Crystal record: Tl2CdTiS4 (I-42m)

Tl2CdTiS4 was built from Tl2CdGeS4 (I-42m; itself a constructed crystal) by replacing Ge by Ti.

How was it computed?
VASP relaxed the cell in r2SCAN, with PBE PAW potentials (S, Ti_sv, Cd, Tl_d), a 500 eV cutoff, Gaussian smearing of 0.02 eV. That geometry also served for the hybrid HSE06 (VASP). A copy was also relaxed with PBEsol (VASP).

Computing times, on virtual CPUs of a shared Intel Xeon server
Method | k-points | One run
r2SCAN (VASP) | 5×5×5 | not given
PBEsol (VASP) | 5×5×5 | not given
GLLB-SC (GPAW) | 5×5×5 | 84 s on 2 CPUs
TM (VASP) | 5×5×5 | not given
HSE06 (VASP) | 3×3×3 | not given
One run is the wall time to compute the 8-atom cell from scratch, at fixed geometry with those k-points, plus any analysis of its bands, orbitals and charges, which differs between methods. Semilocal runs correct the energies, forces and stresses of HSE06 (VASP) for a coarse k-mesh, and a single run's time leaves them out.

A machine-learned potential finds that this structure, once disturbed, distorts and gains at least 24 meV per atom. Spin-orbit coupling is left out of the properties listed below, though the crystal holds Tl. The formation energy's elemental references include the S8 molecule. The HSE06 k-mesh is coarse, which can put its gap about 0.05 eV off.

Where are the atoms?
data_Tl2CdTiS4
_symmetry_space_group_name_H-M 'I-42m'
_symmetry_Int_Tables_number 121
_cell_length_a 7.917
_cell_length_b 7.917
_cell_length_c 6.425
_cell_angle_alpha 90
_cell_angle_beta 90
_cell_angle_gamma 90
loop_
_atom_site_label
_atom_site_fract_x
_atom_site_fract_y
_atom_site_fract_z
S1 0.3372 0.3372 0.2145
Ti1 0 0 0.5
Cd1 0 0 0
Tl1 0 0.5 0

What is known of its stability?
At 0 K, r2SCAN finds a vibration that is very soft or unstable.

What does the calculation predict?
Property | r2SCAN | HSE06 | PBEsol
Band gap (eV) | 1.72 | 1.99 | 1.30
Formation energy (eV/atom) | −0.917 | n/a | −0.740
Volume per atom (Å³) | 25.17 | n/a | 23.76
Harmonic-mean electron mass (m_e) | 0.340 | 0.311 | 0.318

In r2SCAN the gap is indirect; the valence edge is mainly S p and Tl s; the conduction edge is mainly Tl p. GLLB-SC in the program GPAW disagrees on the band gap, giving 2.73 eV.